Relaxed surfaces of YTaN2 (Pnma)

Miller indices refer to the conventional cell with roughly a = 5.7 Å, b = 3.3 Å, c = 11.0 Å. A slab's termination, or an adsorbate's site, needn't be the most stable one. Unless it was free, the lattice is the bulk crystal's, which may come from another functional.

A (111) slab (32 N, 16 Ta and 16 Y atoms), relaxed in r2SCAN:
64
Lattice="6.5069 0 0 1.6011 11.355 0 0 0 27.9535" pbc="T T F"
N 5.12 9.982 7.797
Y 3.272 10.722 8.645
Ta 6.369 10.935 8.869
N 7.671 9.352 9.021
Y 5.594 8.128 9.256
Ta 2.322 7.773 9.567
N 3.854 6.362 9.83
N 3.261 0.627 9.88
N 6.284 0.842 9.876
N 7.329 6.405 9.955
N 3.601 9.151 10.356
Y 5.743 4.762 10.457
Ta 2.539 5.028 10.667
N 3.673 3.434 10.77
Ta 4.828 1.578 11.089
Y 1.643 1.935 11.057
Y 1.608 10.134 11.401
Ta 4.917 10.416 11.429
N 6.05 8.69 11.688
N 6.095 2.899 12.107
Ta 7.309 7.144 12.054
Y 4.069 7.454 12.138
N 4.881 0.096 12.634
N 2.405 5.614 12.597
N 5.728 5.743 12.61
N 3.258 11.31 12.602
N 2.006 8.471 13.118
Y 4.115 3.965 13.172
Ta 0.78 4.224 13.192
N 2.059 2.673 13.495
Ta 3.231 0.946 13.768
Y 6.531 1.232 13.855
Y 6.483 9.432 14.098
Ta 3.276 9.718 14.186
N 4.448 7.991 14.459
N 4.501 2.192 14.836
Ta 5.727 6.439 14.761
Y 2.392 6.699 14.781
N 0.779 4.92 15.343
N 1.626 10.567 15.319
N 4.102 5.049 15.357
N 4.85 10.708 15.352
Y 2.438 3.21 15.816
N 6.919 7.765 15.847
Ta 5.705 3.519 15.9
N 0.457 1.974 16.265
Ta 1.59 0.248 16.525
Y 4.899 0.529 16.553
Y 4.864 8.729 16.896
Ta 1.679 9.085 16.865
N 2.834 7.23 17.183
Ta 3.968 5.635 17.286
Y 7.271 5.901 17.496
N 2.906 1.512 17.597
N 5.685 4.258 17.998
N 2.653 4.301 18.124
N 6.73 9.821 18.077
N 3.246 10.037 18.074
Ta 4.185 2.891 18.387
Y 0.912 2.535 18.697
N 5.343 1.311 18.932
Ta 1.739 11.083 19.084
Y 4.836 11.296 19.308
N 1.387 0.682 20.156

A (112) slab (40 N, 20 Ta and 20 Y atoms), relaxed in r2SCAN:
80
Lattice="6.5069 0 0 3.2021 12.3491 0 0 0 28.1435" pbc="T T F"
N 6.703 11.938 7.808
N 5.013 2.358 8.1
Y 1.619 0.224 8.701
Ta 4.734 0.561 8.844
Y 7.223 9.942 8.836
N 9.291 11.223 8.802
N 5.45 8.116 8.994
Ta 3.91 9.546 9.044
N 2.439 8.116 9.113
Ta 6.364 3.126 9.299
Y 3.308 3.509 9.272
N 5.265 5.046 9.298
Y 7.37 6.374 9.25
Ta 4.142 6.628 9.516
N 5.203 10.723 10.136
N 3.272 1.208 10.234
N 6.463 1.377 10.341
N 1.206 4.228 10.486
Ta 2.413 8.403 11.31
N 7.644 9.986 11.293
Y 3.171 11.491 11.302
N 4.018 6.777 11.53
Y 5.675 8.654 11.473
Ta 6.462 11.72 11.469
N 7.332 6.894 11.575
Ta 4.844 1.958 11.732
Y 5.723 5.021 11.742
Y 1.654 2.212 11.827
N 3.652 3.684 11.792
Ta 2.395 5.296 11.818
N 3.591 9.45 12.654
N 4.853 0.066 12.841
N 4.859 12.291 12.815
N 6.105 2.914 13.02
Ta 7.315 7.054 13.798
N 6.05 8.673 13.835
Y 8.075 10.169 13.808
Y 4.031 7.303 13.915
N 2.388 5.491 14.033
Ta 4.852 10.397 13.953
N 5.72 5.586 14.111
Ta 3.256 0.68 14.19
Y 4.077 3.774 14.229
Y 6.54 0.908 14.336
N 2.058 2.404 14.309
Ta 7.3 4.023 14.345
N 8.51 8.163 15.123
N 3.254 11.011 15.302
N 6.451 11.136 15.328
N 4.517 1.627 15.49
Ta 5.713 5.781 16.325
Y 6.454 8.865 16.317
Y 2.385 6.056 16.401
N 4.455 7.393 16.352
Ta 3.264 9.119 16.412
N 7.283 4.183 16.568
N 4.09 4.3 16.613
Y 2.433 2.424 16.67
Ta 4.848 11.706 16.675
Ta 5.695 2.674 16.833
Y 8.139 11.936 16.842
N 0.464 1.091 16.85
N 6.902 6.849 17.658
N 8.151 9.7 17.803
N 4.836 9.869 17.909
N 2.905 0.355 18.007
Ta 3.966 4.449 18.628
N 2.843 6.031 18.845
Ta 8.251 7.951 18.844
Y 7.245 4.703 18.893
Y 4.8 7.568 18.871
N 5.669 2.962 19.03
Ta 4.198 1.531 19.099
N 2.658 2.961 19.149
Y 0.885 1.135 19.308
Ta 3.374 10.516 19.3
N 8.526 12.203 19.342
Y 6.489 10.853 19.442
N 3.095 8.719 20.043
N 4.607 11.488 20.335

A (011) slab (32 N, 16 Ta and 16 Y atoms), relaxed in r2SCAN:
64
Lattice="5.65 0 0 0 11.4674 0 0 0 26.9835" pbc="T T F"
Y 3.132 4.533 7.716
Y 5.343 10.267 7.716
N 1.627 0.063 8.18
N 1.198 5.796 8.18
Ta 3.193 1.388 8.58
Ta 5.282 7.121 8.58
N 4.63 2.882 8.803
N 1.889 3.004 8.834
N 3.845 8.616 8.803
N 0.936 8.738 8.834
Ta 0.436 4.316 9.347
Ta 2.389 10.05 9.347
N 4.229 5.594 9.573
N 4.246 11.328 9.573
Y 0.443 1.305 9.914
Y 2.382 7.039 9.914
Y 3.304 3.628 10.774
Y 5.171 9.362 10.774
N 1.33 4.977 11.148
N 1.495 10.711 11.148
Ta 3.28 0.528 11.518
Ta 5.195 6.261 11.518
N 4.74 1.897 11.922
N 3.735 7.631 11.922
N 1.911 2.027 11.981
N 0.914 7.761 11.981
Ta 0.444 3.379 12.373
Ta 2.381 9.113 12.373
N 4.289 4.666 12.737
N 4.186 10.4 12.737
Y 0.503 0.305 13.115
Y 2.322 6.039 13.115
Y 3.328 2.703 13.868
Y 5.147 8.436 13.868
N 1.361 4.076 14.247
N 1.464 9.809 14.247
Ta 5.206 5.363 14.61
Ta 3.269 11.096 14.61
N 4.736 0.981 15.002
N 3.739 6.715 15.002
N 1.915 1.111 15.061
N 0.91 6.845 15.061
Ta 0.455 2.48 15.465
Ta 2.37 8.214 15.465
N 4.32 3.765 15.836
N 4.155 9.498 15.836
Y 2.346 5.114 16.21
Y 0.479 10.847 16.21
Y 3.268 1.703 17.069
Y 5.207 7.437 17.069
N 1.421 3.148 17.411
N 1.404 8.882 17.411
Ta 5.214 4.426 17.636
Ta 3.261 10.16 17.636
N 4.714 0.004 18.149
N 3.761 5.738 18.149
N 1.805 0.126 18.181
N 1.02 5.859 18.181
Ta 0.368 1.621 18.404
Ta 2.457 7.354 18.404
N 4.452 2.946 18.803
N 4.023 8.679 18.803
Y 2.518 4.209 19.267
Y 0.307 9.943 19.267

A (012) slab (32 N, 16 Ta and 16 Y atoms), relaxed in r2SCAN:
64
Lattice="5.65 0 0 0 12.7575 0 0 0 26.56" pbc="T T F"
Y 5.393 0.779 7.7
Ta 5.083 10.342 7.927
N 1.628 1.84 8.42
N 3.745 11.6 8.371
N 0.898 11.658 8.425
N 4.24 8.599 8.506
Y 3.314 6.453 9.093
Ta 3.195 3.103 9.192
Y 2.319 9.805 9.223
Ta 2.37 0.172 9.293
N 4.256 1.333 9.699
N 4.682 4.46 9.699
N 1.922 4.562 9.816
N 1.368 7.518 9.845
Ta 5.227 8.702 10.38
Y 0.432 2.67 10.454
Y 5.16 11.9 10.489
Ta 0.507 5.798 10.58
N 1.43 0.357 11.179
N 4.264 6.87 11.179
N 3.742 9.929 11.171
N 0.93 10.041 11.255
Ta 3.261 1.507 11.741
Y 3.349 4.705 11.825
Y 2.36 8.139 12.016
Ta 2.393 11.308 11.953
N 4.744 2.759 12.53
N 1.341 5.893 12.523
N 1.909 2.853 12.59
N 4.178 12.403 12.637
Ta 5.196 7.057 13.214
Y 0.481 0.911 13.307
Ta 0.454 4.067 13.346
Y 5.169 10.214 13.253
N 1.472 11.479 13.923
N 4.309 5.231 14.037
N 3.741 8.271 13.97
N 0.906 8.366 14.03
Y 3.29 2.985 14.544
Ta 3.257 12.574 14.607
Y 2.301 6.419 14.735
Ta 2.389 9.617 14.819
N 4.72 1.084 15.305
N 1.908 1.195 15.389
N 1.386 4.255 15.381
N 4.22 10.767 15.381
Ta 5.143 5.327 15.98
Y 5.218 8.454 16.106
Y 0.49 11.982 16.071
Ta 0.423 2.422 16.18
N 4.282 3.607 16.715
N 3.728 6.562 16.744
N 0.968 6.665 16.861
N 1.394 9.792 16.861
Y 3.331 1.319 17.337
Ta 3.28 10.952 17.267
Ta 2.455 8.021 17.368
Y 2.336 4.672 17.467
N 1.41 2.526 18.054
N 4.022 9.285 18.14
N 4.751 12.223 18.135
N 1.905 12.282 18.189
Ta 0.567 0.782 18.633
Y 0.257 10.345 18.86

A (110) slab (32 N, 16 Ta and 16 Y atoms), relaxed in r2SCAN:
64
Lattice="6.5069 0 0 0 11.0037 0 0 0 28.4024" pbc="T T F"
N 3.557 8.506 7.79
Y 1.687 9.414 8.438
Ta 4.81 9.709 8.555
N 6.086 8.178 9.103
N 6.38 0.064 9.264
N 3.336 10.962 9.332
Y 4.022 7.052 9.63
Ta 0.719 6.774 10.034
Y 1.708 1.422 10.214
Ta 5.007 1.089 10.359
N 2.031 8.292 10.457
N 2.187 5.411 10.619
N 5.695 5.585 10.739
N 6.135 2.634 10.877
Y 0.032 9.472 11.239
Ta 3.307 9.794 11.234
Y 4.099 4.007 11.506
Ta 0.762 4.29 11.652
N 4.44 8.18 11.873
N 4.905 0.054 12.127
N 1.688 10.961 12.091
N 2.054 2.844 12.278
Ta 5.698 6.777 12.59
Y 2.456 7.052 12.582
Ta 3.245 1.255 13.016
Y 0.068 1.509 13.063
N 0.403 8.328 13.301
N 0.768 5.407 13.44
N 4.096 5.565 13.474
N 4.509 2.702 13.697
Y 4.881 9.501 14.014
Ta 1.702 9.77 14.022
Y 2.478 4 14.389
Ta 5.657 4.268 14.38
N 2.849 8.204 14.705
N 3.263 0.063 14.928
N 0.084 10.909 14.962
N 0.449 2.827 15.102
Y 0.784 7.011 15.34
Ta 4.114 6.756 15.387
Ta 1.661 1.276 15.812
Y 4.903 1.55 15.821
N 5.305 8.346 16.124
N 5.671 5.459 16.311
N 2.454 5.556 16.275
N 2.919 2.679 16.529
Ta 0.09 9.792 16.751
Y 3.26 9.509 16.897
Y 0.82 3.97 17.163
Ta 4.052 4.292 17.169
N 1.224 8.136 17.526
N 1.664 0.083 17.664
N 5.172 10.912 17.783
N 5.328 2.79 17.945
Ta 2.352 6.591 18.044
Y 5.651 6.924 18.188
Ta 0.133 1.272 18.369
Y 3.337 1.55 18.772
N 4.023 5.46 19.07
N 0.978 5.566 19.138
N 1.273 2.676 19.3
Ta 2.549 4.207 19.847
Y 5.671 3.912 19.965
N 3.802 3.004 20.612

A (102) slab (24 N, 12 Ta and 12 Y atoms), relaxed in r2SCAN:
48
Lattice="3.2277 0 0 0 15.7725 0 0 0 26.0326" pbc="T T F"
Y 2.421 0.662 7.796
N 0.807 2.434 7.787
Y 2.421 4.181 8.034
N 0.807 14.543 8.023
N 2.421 6.829 8.332
Ta 2.421 13.091 8.39
N 2.421 11.036 8.476
Ta 2.421 9.042 8.683
Ta 0.807 6.66 9.561
N 0.807 4.592 9.672
N 2.421 0.934 10.01
Ta 0.807 2.455 9.984
N 0.807 8.898 9.963
Y 0.807 11.284 10.344
N 2.421 13.217 10.297
Y 0.807 15.035 10.501
Y 2.421 4.743 11.624
N 0.807 6.596 11.686
Y 2.421 8.465 11.831
N 0.807 3.001 12.119
N 2.421 10.925 12.096
Ta 2.421 1.506 12.19
N 2.421 15.151 12.396
Ta 2.421 13.127 12.453
N 0.807 8.718 13.636
Ta 0.807 10.741 13.579
Ta 0.807 6.589 13.842
N 2.421 5.094 13.914
N 0.807 12.943 13.937
Y 0.807 15.404 14.202
N 2.421 1.5 14.347
Y 0.807 3.352 14.408
Y 2.421 8.833 15.531
N 0.807 10.651 15.735
Y 2.421 12.584 15.688
Ta 2.421 5.64 16.048
N 0.807 7.162 16.023
N 2.421 14.971 16.069
N 2.421 3.503 16.36
Ta 2.421 1.435 16.471
Ta 0.807 14.826 17.35
Ta 0.807 10.777 17.643
N 0.807 12.832 17.557
N 0.807 1.267 17.701
Y 0.807 3.915 17.999
N 2.421 9.325 18.009
N 2.421 5.661 18.246
Y 0.807 7.433 18.237

A (014) slab (40 N, 20 Ta and 20 Y atoms), relaxed in r2SCAN:
80
Lattice="5.65 0 0 0 16.9638 0 0 0 26.989" pbc="T T F"
Ta 5.117 16.197 7.887
N 4.297 14.411 7.974
N 3.73 0.243 8.731
N 0.905 0.258 8.823
Y 5.181 2.333 8.814
N 4.253 4.493 8.934
Y 2.375 15.266 8.933
Ta 3.421 6.338 8.951
Ta 5.039 13.646 9.647
N 1.966 7.395 9.831
N 4.785 7.386 9.752
Y 3.342 9.522 9.799
N 1.446 3.065 9.865
Ta 2.292 1.193 10.042
Y 0.507 5.4 10.049
N 4.324 11.722 9.958
Ta 3.24 3.991 10.719
N 3.707 14.548 10.802
Y 5.13 16.673 10.816
N 4.194 1.993 10.922
N 1.41 10.235 10.85
N 0.887 14.61 10.88
Ta 0.561 8.381 11.027
Y 2.353 12.573 11.041
Ta 5.251 11.138 11.741
N 1.427 0.602 11.884
N 4.735 4.866 11.916
Y 3.352 6.924 11.86
N 4.278 9.183 11.885
N 1.899 4.935 11.999
Ta 2.314 15.575 12.038
Y 0.442 2.9 12.119
Ta 3.268 1.382 12.839
Y 5.143 14.152 12.849
N 1.404 7.814 12.867
N 3.767 12.074 12.888
N 0.938 12.163 12.972
N 4.186 16.402 13.032
Y 2.39 10.104 13.11
Ta 0.441 5.879 13.179
Ta 5.209 8.628 13.81
Y 3.26 4.403 13.879
N 4.712 2.345 14.017
N 1.464 15.069 13.957
Y 0.507 0.355 14.139
N 1.883 2.433 14.101
N 4.246 6.694 14.122
Ta 2.382 13.125 14.15
Y 5.208 11.607 14.87
N 3.751 9.572 14.99
Ta 3.336 15.896 14.951
N 1.372 5.325 15.104
Y 2.297 7.583 15.129
N 0.915 9.641 15.073
N 4.223 13.905 15.105
Ta 0.399 3.37 15.248
Y 3.296 1.934 15.948
Ta 5.089 6.126 15.962
N 4.24 4.272 16.139
N 1.456 12.515 16.067
N 4.763 16.861 16.109
Y 0.52 14.798 16.173
N 1.943 16.923 16.187
Ta 2.41 10.516 16.27
Y 5.143 9.107 16.94
Ta 3.358 13.314 16.947
N 1.326 2.785 17.031
N 4.204 11.442 17.124
Y 2.308 4.985 17.19
N 0.865 7.121 17.237
N 3.684 7.112 17.158
Ta 0.611 0.862 17.342
Ta 2.229 8.17 18.038
N 1.397 10.015 18.055
Y 3.275 16.205 18.056
Y 0.469 12.174 18.175
N 4.745 14.249 18.166
N 1.92 14.264 18.258
N 1.353 0.096 19.015
Ta 0.533 15.274 19.102

A (010) slab (32 N, 16 Ta and 16 Y atoms), relaxed in r2SCAN:
64
Lattice="5.65 0 0 0 11.0037 0 0 0 26.5969" pbc="T T F"
Y 0.255 1.394 7.569
Y 3.08 4.108 7.569
N 4.097 0.123 7.84
N 1.272 5.379 7.84
Ta 5.319 6.842 7.812
N 3.844 8.163 7.765
N 1.019 8.343 7.765
Ta 2.494 9.664 7.812
N 4.742 2.651 9.117
N 1.917 2.851 9.117
N 4.305 5.52 9.163
Y 2.405 7.005 9.217
Y 5.23 9.5 9.217
N 1.48 10.985 9.163
Ta 3.287 1.189 9.326
Ta 0.462 4.313 9.326
N 4.194 0.098 10.882
Y 0.502 1.53 10.853
Y 3.327 3.972 10.853
N 1.369 5.404 10.882
Ta 5.222 6.776 10.885
N 3.757 8.191 10.91
N 0.932 8.315 10.91
Ta 2.397 9.73 10.885
Ta 3.259 1.257 12.487
N 4.728 2.677 12.492
N 1.903 2.825 12.492
Ta 0.434 4.245 12.487
N 4.293 5.556 12.487
Y 2.341 6.988 12.495
Y 5.166 9.517 12.495
N 1.468 10.95 12.487
N 4.182 0.054 14.11
Y 0.484 1.486 14.102
Y 3.309 4.016 14.102
N 1.357 5.448 14.11
Ta 5.216 6.759 14.11
N 3.746 8.179 14.105
N 0.922 8.327 14.105
Ta 2.391 9.747 14.11
Ta 3.253 1.274 15.712
N 4.718 2.689 15.686
N 1.893 2.813 15.686
Ta 0.428 4.228 15.712
N 4.281 5.6 15.715
Y 2.323 7.032 15.744
Y 5.148 9.474 15.744
N 1.456 10.906 15.715
Ta 5.188 6.691 17.271
Ta 2.363 9.815 17.271
N 4.17 0.018 17.434
Y 0.42 1.503 17.38
Y 3.245 3.998 17.38
N 1.345 5.483 17.434
N 3.733 8.153 17.48
N 0.908 8.353 17.48
Ta 3.156 1.34 18.785
N 4.631 2.661 18.832
N 1.806 2.841 18.832
Ta 0.331 4.162 18.785
N 4.378 5.625 18.757
N 1.553 10.88 18.757
Y 2.57 6.896 19.028
Y 5.395 9.61 19.028
